Relaxed point defects in AlInP2 (Pna21)

Each is one defect in a periodic cell, named by the atoms that it adds and removes. Nearby atoms may have rearranged, and its site needn't be the most stable one. Unless it was free, the lattice is the bulk crystal's, which may come from another functional.

Sn in place of one Al atom (Al11In12P24Sn, charge -1), relaxed in r2SCAN+rVV10:
48
Lattice="-6.9131 0 6.5799 0 -8.005 6.5799 6.9131 8.005 6.5799" pbc="T T T"
P 0.408 0.937 2.545
Al -0.573 -1.007 3.364
P -0.386 -0.958 5.712
P -3.709 1.115 5.744
P 2.986 4.916 5.667
P -0.731 -5.01 5.806
P 2.799 1.129 5.863
P -0.61 2.934 5.917
In -2.739 -1.04 6.611
Al 0.563 1.003 6.595
Al 4.006 3.012 6.593
In 0.654 -3.062 6.653
P -2.978 -4.866 8.926
P 0.458 0.909 8.968
P -3 3.107 8.971
P 3.908 3.106 8.958
P -6.267 -2.867 9.131
P 4.062 -1.1 9.099
P 4.119 6.877 9.141
P 0.641 -2.906 9.2
P -2.818 -1.086 9.169
P 0.658 5.106 9.151
In -3.982 -7.002 9.837
Al -4.03 -2.99 9.876
Al 2.895 -2.986 9.896
Al -0.566 -0.991 9.904
In -4.105 1.013 9.899
In 2.836 0.993 9.881
In -0.626 3.028 9.902
In 6.287 3.05 9.859
Al 2.887 5.021 9.889
In -0.661 -4.959 9.974
P -0.698 6.863 12.118
P -3.912 -3.119 12.241
P 2.946 4.936 12.249
P -0.478 -0.911 12.272
P 2.773 1.126 12.441
P -0.67 2.856 12.454
Sn -6.258 -7.125 13.084
In -2.868 -0.98 13.138
Al 3.988 3.035 13.143
Al -2.812 -4.966 13.196
In 0.655 -3.018 13.187
In 3.997 -0.978 13.19
Al 0.544 0.986 13.209
In 0.572 4.955 13.157
P 0.493 0.901 15.589
Al -0.617 -1.04 16.394

Sn in place of one Al atom (Al23In24P48Sn, charge +1), relaxed in r2SCAN+rVV10:
96
Lattice="-6.9131 -8.005 -6.5799 -6.9131 8.005 -6.5799 13.8263 0 -6.5799" pbc="T T T"
P 0.491 0.917 -17.239
Al 2.909 -2.995 -16.443
Al -0.569 -1.042 -16.427
In -4.071 0.993 -16.425
In 2.91 0.997 -16.408
P 2.97 -3.086 -14.077
P -7.37 -0.907 -14.089
P -0.482 -0.904 -14.072
P 2.963 4.895 -14.079
P -4.113 1.098 -13.882
P 2.805 1.098 -13.873
P -0.663 2.906 -13.874
Al -6.357 1.007 -13.157
Al 0.552 1.007 -13.156
Al -2.911 2.997 -13.151
Al 3.958 -5.002 -13.144
In 0.602 -3.01 -13.142
In -9.709 -1.046 -13.137
In -2.849 -0.99 -13.142
In 4.068 -0.991 -13.132
Al 4.008 2.998 -13.147
In 0.6 4.996 -13.139
P 0.488 -7.099 -10.793
P -2.959 -4.896 -10.801
P 3.933 -4.91 -10.785
P -6.428 0.909 -10.792
P 0.488 0.906 -10.791
P 7.4 0.909 -10.796
P -9.883 3.106 -10.789
P -2.971 3.097 -10.786
P 3.944 3.1 -10.784
P -6.241 -2.893 -10.612
P 0.663 -2.9 -10.597
P 7.58 -2.894 -10.598
P -9.702 -1.103 -10.595
P -2.791 -1.096 -10.596
P 4.122 -1.097 -10.59
P 0.663 5.097 -10.595
P 7.577 5.098 -10.597
P 4.111 6.911 -10.595
In -7.523 -4.974 -9.929
In -0.597 -4.992 -9.867
Al -3.997 -2.994 -9.876
Al 2.907 -2.991 -9.868
Al 9.825 -2.991 -9.865
Al -7.45 -1.002 -9.873
Al -0.544 -1.001 -9.869
Al 6.368 -0.995 -9.868
In -4.062 0.991 -9.864
In 2.85 0.994 -9.856
In 9.761 0.995 -9.869
In -7.509 3.014 -9.867
In -0.605 3.008 -9.859
In 6.305 3.005 -9.858
Al -4 5.009 -9.879
Al 2.908 5.006 -9.867
Al -0.538 6.999 -9.876
In 6.277 -4.938 -9.828
P -3.935 -3.096 -7.505
P 2.984 -3.099 -7.504
P -7.402 -0.89 -7.506
P -0.476 -0.904 -7.499
P 6.44 -0.905 -7.503
P -3.936 4.905 -7.509
P 2.989 4.91 -7.503
P -7.461 6.997 -7.532
P -3.982 -6.918 -7.36
P -7.629 -4.989 -7.358
P -0.643 -5.099 -7.317
P -4.118 1.098 -7.317
P 2.804 1.099 -7.305
P 9.706 1.099 -7.318
P -7.579 2.897 -7.319
P -0.656 2.905 -7.307
P 6.261 2.906 -7.313
Sn -6.355 -6.993 -6.579
Al -2.871 -4.971 -6.569
In 0.622 -3.007 -6.581
In -6.279 -2.95 -6.559
In -2.843 -0.984 -6.582
In 4.073 -0.994 -6.583
In 10.913 -1.003 -6.551
Al -6.361 1.01 -6.583
Al 0.555 1.007 -6.584
Al 7.459 1.007 -6.58
Al -2.906 2.991 -6.59
Al 4.015 2.998 -6.588
In -6.282 4.939 -6.553
In 0.627 4.99 -6.583
P 0.489 0.909 -4.205
P -2.985 3.103 -4.222
P 0.668 -2.904 -4.031
P -2.803 -1.096 -4.031
P 4.131 -1.108 -4.033
In 2.875 0.989 -3.352
Al -0.553 -1.013 -3.339

Sn in place of one Al atom (Al23In24P48Sn, atomic moments summing to 0.5 μB), relaxed in r2SCAN+rVV10:
96
Lattice="-6.9131 -8.005 -6.5799 -6.9131 8.005 -6.5799 13.8263 0 -6.5799" pbc="T T T"
P 0.489 0.913 -17.205
Al 2.903 -2.993 -16.453
Al -0.569 -1.026 -16.421
In -4.071 0.996 -16.436
In 2.892 0.997 -16.411
P 2.933 -3.073 -14.086
P -7.363 -0.919 -14.094
P -0.508 -0.903 -14.066
P 2.949 4.893 -14.089
P -4.123 1.102 -13.887
P 2.807 1.099 -13.872
P -0.675 2.906 -13.875
Al 3.952 -4.971 -13.164
Al -6.368 1.006 -13.166
Al 0.546 1.006 -13.175
Al -2.916 2.997 -13.153
Al 4.006 3.002 -13.156
In 0.577 -3.002 -13.142
In -9.709 -1.031 -13.149
In -2.864 -0.987 -13.136
In 4.069 -0.996 -13.148
In 0.59 4.992 -13.147
P 0.483 -7.099 -10.799
P -2.963 -4.894 -10.818
P 3.934 -4.907 -10.798
P -6.442 0.907 -10.801
P 0.484 0.906 -10.804
P 7.395 0.91 -10.802
P -9.887 3.102 -10.8
P -2.978 3.094 -10.788
P 3.944 3.102 -10.791
P -6.242 -2.891 -10.622
P 0.658 -2.902 -10.594
P 7.573 -2.899 -10.603
P -9.706 -1.101 -10.603
P -2.799 -1.095 -10.589
P 4.121 -1.097 -10.602
P 0.661 5.096 -10.598
P 7.571 5.108 -10.607
P 4.11 6.914 -10.606
In -7.54 -4.955 -9.915
In -0.608 -4.995 -9.863
Al -4.004 -2.998 -9.879
Al 2.908 -2.993 -9.878
Al 9.821 -2.993 -9.876
Al -7.457 -1.007 -9.878
Al -0.546 -1 -9.87
Al 6.368 -0.997 -9.875
In -4.081 0.992 -9.869
In 2.845 0.994 -9.867
In 9.758 0.996 -9.877
In -7.519 3.019 -9.87
In -0.609 3.006 -9.863
In 6.31 3.014 -9.866
Al -4.006 5.01 -9.881
Al 2.909 5.011 -9.876
Al -0.544 6.997 -9.88
In 6.282 -4.958 -9.833
P -7.486 6.916 -7.572
P -3.945 -3.106 -7.511
P 3.002 -3.091 -7.516
P -7.402 -0.881 -7.515
P -0.481 -0.901 -7.499
P 6.446 -0.897 -7.51
P -3.941 4.909 -7.512
P 2.998 4.907 -7.513
P -3.911 -6.91 -7.385
P -7.669 -4.916 -7.379
P -0.627 -5.082 -7.317
P -4.122 1.102 -7.323
P 2.79 1.099 -7.311
P 9.721 1.104 -7.325
P -7.584 2.88 -7.324
P -0.657 2.904 -7.308
P 6.262 2.897 -7.32
Sn -6.367 -6.995 -6.615
Al -2.856 -4.978 -6.584
In 0.642 -3 -6.59
In -6.299 -2.947 -6.569
In -2.859 -0.99 -6.598
In 4.08 -0.987 -6.593
In 10.929 -1.013 -6.571
Al -6.367 1.008 -6.589
Al 0.543 1.005 -6.564
Al 7.473 1.008 -6.588
Al -2.911 2.995 -6.599
Al 4.017 2.994 -6.601
In -6.3 4.928 -6.568
In 0.637 4.985 -6.588
P 0.482 0.909 -4.183
P -2.994 3.104 -4.235
P -2.814 -1.095 -4.052
P 0.668 -2.911 -4.043
P 4.128 -1.114 -4.046
Al -0.569 -1.038 -3.344
In 2.889 0.989 -3.34

Sn in place of one Al atom (Al11In12P24Sn, charge +1), relaxed in HSE06:
48
Lattice="-6.9131 0 6.5799 0 -8.005 6.5799 6.9131 8.005 6.5799" pbc="T T T"
P 0.473 0.918 2.493
Al -0.577 -1.034 3.3
P -0.465 -0.892 5.662
P 2.977 4.89 5.659
P -0.704 -4.996 5.799
P -3.991 1.086 5.803
P 2.809 1.091 5.858
P -0.65 2.908 5.853
In 0.647 -2.966 6.602
In -2.805 -1.042 6.608
Al 0.566 1.014 6.582
Al 4.013 2.986 6.583
P -2.986 -4.896 8.949
P 0.471 0.907 8.95
P 3.914 3.097 8.949
P -2.988 3.101 8.961
P -6.255 -2.895 9.125
P 0.655 -2.89 9.139
P -2.801 -1.108 9.146
P 4.102 -1.105 9.129
P 0.648 5.098 9.125
P 4.108 6.893 9.124
In -4.055 -7.019 9.818
In 6.29 3.024 9.81
In -0.633 -4.938 9.896
Al -4.018 -2.99 9.88
Al 2.899 -2.991 9.876
Al -0.553 -0.993 9.877
In -4.021 0.991 9.903
In 2.84 0.985 9.863
In -0.611 3.013 9.868
Al 2.888 5.011 9.859
P -3.925 -3.1 12.245
P -0.466 -0.907 12.245
P 2.98 4.909 12.23
P -0.52 7.011 12.208
P 2.803 1.091 12.419
P -0.661 2.885 12.421
Sn -6.347 -6.99 13.161
Al -2.873 -4.981 13.183
In 0.62 -3.014 13.16
In -2.829 -0.993 13.162
In 4.027 -1.013 13.162
Al 0.56 0.997 13.156
Al 3.975 2.993 13.165
In 0.632 4.939 13.166
P 0.478 0.906 15.537
Al -0.564 -1.01 16.401

Sn in place of one Al atom (Al11In12P24Sn, atomic moments summing to 0.4 μB), relaxed in HSE06:
48
Lattice="-6.9131 0 6.5799 0 -8.005 6.5799 6.9131 8.005 6.5799" pbc="T T T"
P 0.451 0.916 2.52
Al -0.573 -1.029 3.326
P -0.427 -0.918 5.679
P 2.98 4.9 5.657
P -0.743 -4.962 5.784
P -3.868 1.089 5.777
P 2.811 1.103 5.855
P -0.627 2.922 5.868
In 0.65 -2.999 6.615
In -2.77 -1.044 6.603
Al 0.568 1.012 6.578
Al 4.011 2.997 6.582
P -2.982 -4.887 8.935
P 3.908 3.098 8.947
P 0.468 0.905 8.95
P -2.99 3.099 8.958
P -6.26 -2.887 9.117
P -2.806 -1.104 9.15
P 4.087 -1.105 9.109
P 0.652 5.098 9.127
P 4.115 6.883 9.123
P 0.652 -2.903 9.156
In -4.018 -7.015 9.828
In 6.284 3.039 9.823
In -0.639 -4.955 9.916
Al -4.023 -2.994 9.875
Al 2.901 -2.993 9.878
Al -0.555 -0.997 9.881
In -4.056 0.995 9.894
In 2.838 0.985 9.864
In -0.615 3.016 9.875
Al 2.888 5.014 9.869
P -3.916 -3.114 12.242
P 2.951 4.928 12.236
P -0.598 6.966 12.167
P -0.468 -0.907 12.251
P 2.79 1.104 12.422
P -0.664 2.876 12.428
Sn -6.321 -7.011 13.118
In -2.841 -0.992 13.145
Al 3.968 3.02 13.149
Al -2.838 -4.986 13.177
In 0.634 -3.016 13.164
In 4.016 -1.001 13.165
Al 0.554 0.996 13.176
In 0.592 4.96 13.152
P 0.488 0.906 15.559
Al -0.585 -1.025 16.397

Sn in place of one Al atom (Al11In12P24Sn, charge -1), relaxed in HSE06:
48
Lattice="-6.9131 0 6.5799 0 -8.005 6.5799 6.9131 8.005 6.5799" pbc="T T T"
P 0.411 0.934 2.552
Al -0.569 -1.006 3.371
P -0.372 -0.954 5.72
P -3.694 1.107 5.732
P 2.985 4.91 5.671
P -0.745 -4.994 5.801
P 2.804 1.117 5.865
P -0.607 2.951 5.915
In -2.726 -1.041 6.606
Al 0.564 1.016 6.595
Al 4.004 3.004 6.598
In 0.652 -3.06 6.65
P -2.984 -4.859 8.934
P 0.46 0.913 8.974
P -3.002 3.103 8.978
P 3.902 3.107 8.966
P -6.273 -2.871 9.122
P 4.063 -1.099 9.089
P 0.656 5.102 9.142
P 4.123 6.875 9.135
P 0.641 -2.913 9.194
P -2.817 -1.089 9.161
In -3.978 -7.005 9.832
Al -4.036 -2.981 9.882
Al 2.896 -2.983 9.896
Al -0.564 -0.995 9.899
In -4.105 1.003 9.9
In 2.835 0.99 9.88
In -0.629 3.031 9.901
In 6.28 3.052 9.857
Al 2.884 5.026 9.892
In -0.665 -4.963 9.971
P -0.698 6.856 12.121
P -3.913 -3.12 12.252
P -0.469 -0.906 12.271
P 2.935 4.944 12.257
P 2.776 1.123 12.438
P -0.674 2.849 12.45
Sn -6.26 -7.108 13.076
In -2.857 -0.985 13.131
Al 3.979 3.042 13.147
Al -2.809 -4.975 13.196
In 0.658 -3.01 13.185
In 3.997 -0.984 13.186
Al 0.549 0.989 13.219
In 0.564 4.947 13.153
P 0.494 0.904 15.605
Al -0.618 -1.044 16.397
